Relaxed structures: I4/mmm TaNi2(110) on Fm-3m ScB12(111)

4 cells of TaNi2(110) on 3 of ScB12(111), with [1-11] along [1-21]; the film is strained by +2.2% and +0.5% in the plane and −0.5% along its normal. The learned potential PET-MAD placed the film on the substrate, for up to three pairs of terminations. DFT then relaxed up to 6 Å on each side of the interface, with the rest of the substrate held and the rest of the film rigid, and the same atoms of each slab alone.

The interface (108 B, 48 Ni, 9 Sc and 24 Ta atoms), relaxed in r2SCAN+rVV10:
189
Lattice="0 9.061 0 -7.8471 -4.5305 0 0 0 38.4" pbc="T T F"
B -6.025 -2.553 7.216
B -4.431 -2.547 7.207
B -7.836 0.598 7.21
B -2.605 0.598 7.21
B -7.046 1.983 7.207
B -3.41 1.978 7.216
B -1.815 1.983 7.207
B -5.22 5.128 7.21
B -0.794 6.508 7.216
Sc -5.238 -0.001 7.941
Sc -0.006 -0.001 7.941
Sc -2.622 4.53 7.941
B -6.985 -2.005 8.439
B -3.481 -2.002 8.44
B -7.843 -0.507 8.432
B -2.611 -0.507 8.432
B -6.097 2.529 8.44
B -4.369 2.526 8.439
B -0.865 2.529 8.44
B -5.227 4.023 8.432
B -1.753 7.056 8.439
B -6.966 -3.047 9.887
B -6.077 -1.516 9.896
B -4.388 -1.514 9.896
B -6.96 0.02 9.888
B -3.503 0.02 9.885
B -1.729 0.02 9.888
B -6.117 1.485 9.887
B -4.35 1.483 9.887
B -0.885 1.485 9.887
B -7.003 3.016 9.896
B -3.462 3.015 9.896
B -1.772 3.016 9.896
B -6.119 4.551 9.885
B -4.345 4.551 9.888
B -0.888 4.551 9.885
B -3.501 6.015 9.887
B -1.735 6.014 9.887
B -0.846 7.545 9.896
B -7.846 -2.53 11.33
B -6.965 -0.997 11.333
B -3.499 -0.999 11.331
B -1.733 -0.997 11.333
B -5.23 2 11.33
B -6.114 3.532 11.331
B -4.349 3.534 11.333
B -0.883 3.532 11.331
B -2.615 6.53 11.33
Sc -5.231 -3.02 12.009
Sc -2.616 1.51 12.009
Sc 0 6.041 12.009
B -6.117 -0.511 12.698
B -4.345 -0.512 12.698
B -0.886 -0.512 12.698
B -5.231 1.023 12.698
B 0 1.023 12.698
B -6.961 4.019 12.698
B -3.502 4.019 12.698
B -1.73 4.019 12.698
B -2.616 5.554 12.698
B -6.961 -2.996 14.145
B -6.117 -1.535 14.145
B -4.345 -1.535 14.145
B -7.003 0 14.145
B -3.459 0 14.145
B -1.772 0 14.145
B -6.117 1.535 14.145
B -4.345 1.535 14.145
B -0.886 1.535 14.145
B -6.961 2.996 14.145
B -3.502 2.996 14.145
B -1.73 2.996 14.145
B -6.075 4.53 14.145
B -4.388 4.531 14.145
B -0.844 4.53 14.145
B -3.502 6.065 14.145
B -1.73 6.065 14.145
B -0.886 7.526 14.145
B -6.949 -4 15.621
B -5.236 -1.019 15.599
B -6.087 0.534 15.6
B -4.323 0.484 15.61
B -0.866 0.546 15.581
B -7.833 3.531 15.565
B -2.634 3.497 15.596
B -1.697 4.997 15.61
B -3.473 5.059 15.572
Sc -2.709 -1.54 16.17
Sc -5.284 2.977 16.163
Sc -0.037 2.997 16.187
B -1.73 1.042 16.946
B -7.816 2.519 16.899
B -4.321 5.598 16.923
B -5.199 -2.001 16.988
B -3.494 0.889 17.043
B -6.947 1.061 16.98
B -2.646 2.527 16.98
B -6.167 -3.517 17.091
B -0.867 5.413 17.061
B -4.753 4.453 18.097
B -1.159 7.346 18.077
B -6.378 -1.617 18.232
B -2.026 -0.212 18.159
B -7.271 -0.146 18.2
B -3.903 2.954 18.236
B -2.003 5.867 18.394
B -3.707 -0.086 18.549
B -4.585 1.411 18.498
B -6.446 4.426 18.472
B -7.25 -3.093 18.628
B -1.194 1.284 18.599
B -2.183 2.938 18.632
B -7.305 2.966 18.575
B -1.122 4.381 18.587
B -3.703 5.825 18.601
B -4.669 -1.59 18.693
B -6.369 1.314 18.68
Ni -2.395 4.764 20.148
Ni -2.324 0.215 20.16
Ni -3.635 2.427 20.203
Ni -7.547 4.667 20.226
Ni -6.211 -2.135 20.276
Ta -5.084 0.131 20.286
Ni -7.624 0.261 20.268
Ta -1.117 7.028 20.313
Ni -6.351 2.489 20.394
Ta -0.875 2.543 20.361
Ta -4.955 4.667 20.357
Ni -3.673 6.887 20.431
Ni -4.487 1.423 22.401
Ni -1.873 1.425 22.377
Ni -1.923 5.948 22.443
Ta -7.037 -3.187 22.54
Ni -5.871 -0.863 22.499
Ta -3.154 -0.838 22.5
Ta -3.113 3.639 22.492
Ni -5.788 3.662 22.54
Ni -0.592 3.754 22.548
Ni -4.521 5.958 22.542
Ni -0.575 8.237 22.469
Ta -7.061 1.395 22.553
Ni -7.574 -4.369 24.706
Ni -6.279 -2.085 24.694
Ni -3.663 -2.069 24.695
Ni -7.568 0.17 24.723
Ta -5.015 0.212 24.675
Ni -2.336 0.195 24.67
Ni -6.276 2.445 24.722
Ni -3.672 2.446 24.663
Ta -1.091 2.466 24.677
Ta -4.999 4.739 24.703
Ni -2.333 4.706 24.683
Ta -1.105 7.004 24.673
Ta -7.034 -3.155 26.88
Ni -5.719 -0.889 26.88
Ta -3.11 -0.89 26.88
Ta -7.034 1.375 26.88
Ni -4.422 1.374 26.88
Ni -1.795 1.377 26.88
Ni -5.719 3.642 26.88
Ta -3.11 3.64 26.88
Ni -0.499 3.639 26.88
Ni -4.422 5.904 26.88
Ni -1.795 5.907 26.88
Ni -0.499 8.17 26.88
Ni -7.684 -4.262 29.09
Ni -6.398 -2.036 29.086
Ni -3.76 -1.997 29.09
Ta -5.077 0.247 29.074
Ni -2.474 0.229 29.086
Ni -7.684 0.269 29.09
Ni -6.398 2.494 29.086
Ni -3.76 2.534 29.09
Ta -1.153 2.513 29.074
Ta -5.077 4.778 29.074
Ni -2.474 4.759 29.086
Ta -1.153 7.043 29.074
Ta -7.035 -3.151 31.227
Ni -5.713 -0.866 31.184
Ta -3.112 -0.886 31.227
Ta -7.035 1.38 31.227
Ni -4.432 1.354 31.185
Ni -1.79 1.399 31.184
Ta -3.112 3.645 31.227
Ni -0.509 3.619 31.185
Ni -5.713 3.665 31.184
Ni -4.432 5.884 31.185
Ni -1.79 5.93 31.184
Ni -0.509 8.15 31.185

The strained slab of I4/mmm TaNi2(110) alone (48 Ni and 24 Ta atoms), relaxed in r2SCAN+rVV10:
72
Lattice="0 9.061 0 -7.8471 -4.5305 0 0 0 24" pbc="T T F"
Ta -4.643 0.123 6.522
Ta -0.719 2.388 6.522
Ta -4.643 4.653 6.522
Ta -0.719 6.919 6.522
Ni -5.981 -2.146 6.613
Ni -2.058 0.119 6.613
Ni -7.271 0.151 6.613
Ni -5.981 2.384 6.613
Ni -3.347 2.417 6.613
Ni -2.058 4.65 6.613
Ni -7.271 4.682 6.613
Ni -3.347 6.947 6.613
Ta -6.535 -3.315 8.707
Ni -7.81 -1.105 8.679
Ni -5.163 -1.051 8.679
Ta -2.612 -1.05 8.707
Ta -6.535 1.215 8.707
Ni -3.886 1.16 8.679
Ni -1.24 1.214 8.679
Ni -7.81 3.425 8.679
Ni -5.163 3.48 8.679
Ta -2.612 3.481 8.707
Ni -3.886 5.69 8.679
Ni -1.239 5.745 8.679
Ni -6.022 -2.096 10.899
Ta -4.661 0.133 10.901
Ni -7.335 0.161 10.898
Ni -2.099 0.169 10.899
Ni -6.022 2.434 10.899
Ni -3.412 2.426 10.898
Ta -0.738 2.398 10.901
Ni -7.335 4.691 10.898
Ta -4.662 4.663 10.901
Ni -2.099 4.7 10.899
Ta -0.738 6.929 10.901
Ni -3.412 6.957 10.898
Ta -6.558 -3.305 13.091
Ni -5.243 -1.038 13.091
Ta -2.634 -1.039 13.091
Ta -6.558 1.226 13.091
Ni -3.946 1.225 13.091
Ni -1.319 1.228 13.091
Ni -5.243 3.493 13.091
Ta -2.634 3.491 13.091
Ni -0.022 3.49 13.091
Ni -3.946 5.755 13.091
Ni -1.319 5.758 13.091
Ni -0.022 8.021 13.091
Ni -5.921 -2.186 15.297
Ni -7.208 0.119 15.3
Ta -4.6 0.098 15.285
Ni -1.998 0.08 15.297
Ni -5.921 2.345 15.297
Ni -3.284 2.385 15.3
Ta -0.677 2.363 15.285
Ni -7.208 4.65 15.3
Ta -4.6 4.629 15.285
Ni -1.998 4.61 15.297
Ni -3.284 6.915 15.3
Ta -0.677 6.894 15.285
Ta -6.559 -3.3 17.437
Ni -5.237 -1.015 17.395
Ta -2.636 -1.035 17.437
Ta -6.559 1.23 17.437
Ni -3.956 1.205 17.396
Ni -1.314 1.25 17.395
Ni -5.237 3.515 17.395
Ta -2.636 3.496 17.437
Ni -0.033 3.47 17.396
Ni -3.956 5.735 17.396
Ni -1.314 5.781 17.395
Ni -0.033 8 17.396

The interface (108 B, 48 Ni, 9 Sc and 24 Ta atoms), relaxed in r2SCAN+rVV10:
189
Lattice="0 9.061 0 -7.8471 -4.5305 0 0 0 38.4" pbc="T T F"
B -7.326 -3.24 7.13
B -3.848 -0.215 7.126
B -4.71 1.291 7.13
B -6.464 4.315 7.126
B -1.232 4.315 7.126
B -2.094 5.821 7.13
B -6.412 1.319 7.43
B -1.181 1.319 7.43
B -3.796 5.85 7.43
B -6.408 -1.842 7.501
B -4.644 -1.71 7.453
B -7.407 -0.118 7.486
B -2.176 -0.118 7.486
B -3.792 2.688 7.501
B -7.26 2.821 7.453
B -2.028 2.821 7.453
B -4.791 4.413 7.486
B -1.176 7.219 7.501
B -7.804 -2.543 8.747
B -5.189 1.988 8.747
B -2.573 6.518 8.747
B -3.474 -0.929 8.753
B -6.09 3.602 8.753
B -0.858 3.602 8.753
B -6.977 -1.014 8.885
B -4.362 3.516 8.885
B -1.746 8.047 8.885
Sc -2.629 1.498 9.605
Sc -5.245 6.028 9.605
Sc -0.014 6.028 9.605
B -7.844 -3.502 10.166
B -6.098 -0.507 10.214
B -4.333 -0.486 10.167
B -5.228 1.028 10.166
B -6.949 4.044 10.167
B -3.482 4.024 10.214
B -1.717 4.044 10.167
B -2.613 5.559 10.166
B -0.867 8.554 10.214
B -6.961 -2.996 11.628
B -6.117 -1.535 11.628
B -4.345 -1.535 11.628
B -7.003 0 11.628
B -3.459 0 11.628
B -1.772 0 11.628
B -6.117 1.535 11.628
B -4.345 1.535 11.628
B -0.886 1.535 11.628
B -6.961 2.996 11.628
B -3.502 2.996 11.628
B -1.73 2.996 11.628
B -6.075 4.53 11.628
B -4.388 4.531 11.628
B -0.844 4.53 11.628
B -3.502 6.065 11.628
B -1.73 6.065 11.628
B -0.886 7.526 11.628
B -6.961 -4.019 13.075
B -5.231 -1.023 13.075
B -6.117 0.511 13.075
B -4.345 0.512 13.075
B -0.886 0.512 13.075
B -2.616 3.508 13.075
B -3.502 5.042 13.075
B -1.73 5.042 13.075
B 0 8.038 13.075
Sc -2.616 -1.51 13.764
Sc -5.231 3.02 13.764
Sc 0 3.02 13.764
B -6.972 0.977 14.435
B -3.49 0.986 14.434
B -1.718 1.018 14.433
B -7.823 2.532 14.436
B -2.625 2.535 14.435
B -0.896 5.544 14.439
B -5.234 -1.991 14.474
B -6.116 5.522 14.474
B -4.339 5.535 14.464
B -0.906 7.571 15.848
B -7.006 -3.016 15.931
B -6.113 -1.473 15.943
B -4.345 -1.48 15.932
B -6.957 -0.009 15.903
B -3.512 -0.012 15.887
B -1.749 -0.025 15.853
B -6.082 1.534 15.851
B -4.388 1.526 15.852
B -0.852 1.509 15.891
B -3.498 3.046 15.88
B -1.726 3.041 15.872
B -6.986 3.051 15.904
B -6.129 4.508 15.941
B -4.349 4.504 15.911
B -0.876 4.5 15.865
B -3.458 6.035 15.929
B -1.766 6.03 15.898
B -2.6 0.501 17.306
B -6.954 1.99 17.312
B -3.507 2.004 17.303
B -1.746 2.035 17.32
B -0.037 5.029 17.322
B -0.861 6.589 17.308
B -6.11 -2.513 17.412
B -5.212 5.013 17.397
B -4.333 6.552 17.401
Sc -5.216 0.034 17.844
Sc -0.024 9.044 17.845
Sc -2.628 4.528 17.86
B -2.609 -0.444 18.701
B -6.135 2.479 18.7
B -4.334 2.459 18.691
B -0.93 2.508 18.724
B -0.036 4.079 18.723
B -1.678 7.076 18.691
B -7.047 -1.971 18.799
B -5.196 3.951 18.777
B -3.402 7.063 18.78
Ta -5.24 -3.011 19.808
Ni -7.815 1.509 20.237
Ni -2.595 1.492 20.235
Ni -3.934 -0.696 20.332
Ni -6.59 3.761 20.328
Ni -6.522 -0.734 20.384
Ni -0.003 1.488 20.388
Ni -3.884 3.73 20.392
Ni -2.549 6.037 20.39
Ta -1.273 -0.715 20.589
Ta -5.239 1.468 20.588
Ta -1.376 3.816 20.602
Ni -6.159 5.089 22.349
Ni -4.867 -1.732 22.351
Ta -3.587 5.099 22.54
Ta -7.358 -1.787 22.617
Ta -3.437 0.494 22.593
Ta -7.372 2.737 22.589
Ni -4.865 2.829 22.623
Ni -2.324 2.806 22.62
Ni -0.971 5.147 22.615
Ni -2.262 7.338 22.623
Ni -6.211 0.5 22.667
Ni -0.917 0.608 22.667
Ta -5.373 -2.933 24.72
Ni -4.046 -0.714 24.709
Ni -6.63 3.87 24.707
Ni -6.639 -0.699 24.818
Ta -1.439 -0.684 24.784
Ta -5.353 1.598 24.784
Ni -2.7 1.552 24.802
Ni -0.096 1.58 24.818
Ni -4.002 3.836 24.781
Ta -1.448 3.864 24.751
Ni -2.701 6.088 24.782
Ni -0.074 6.102 24.8
Ta -7.367 -1.782 26.963
Ni -4.755 -1.783 26.963
Ni -6.052 0.485 26.963
Ta -3.443 0.484 26.963
Ni -0.832 0.483 26.963
Ta -7.367 2.749 26.963
Ni -4.755 2.748 26.963
Ni -2.128 2.751 26.963
Ni -6.052 5.016 26.963
Ta -3.443 5.014 26.963
Ni -0.832 5.013 26.963
Ni -2.128 7.281 26.963
Ta -5.41 -2.909 29.157
Ni -6.731 -0.663 29.169
Ni -4.093 -0.623 29.172
Ta -1.486 -0.644 29.157
Ta -5.41 1.621 29.157
Ni -2.807 1.603 29.169
Ni -0.17 1.643 29.172
Ni -6.731 3.868 29.169
Ni -4.093 3.908 29.172
Ta -1.486 3.886 29.157
Ni -2.807 6.133 29.169
Ni -0.17 6.173 29.172
Ta -7.369 -1.777 31.309
Ni -4.765 -1.803 31.267
Ni -6.046 0.508 31.267
Ta -3.445 0.488 31.309
Ni -0.842 0.462 31.267
Ni -4.765 2.728 31.267
Ta -7.369 2.753 31.309
Ni -2.123 2.773 31.267
Ni -6.046 5.038 31.267
Ta -3.445 5.019 31.309
Ni -0.842 4.993 31.267
Ni -2.123 7.304 31.267
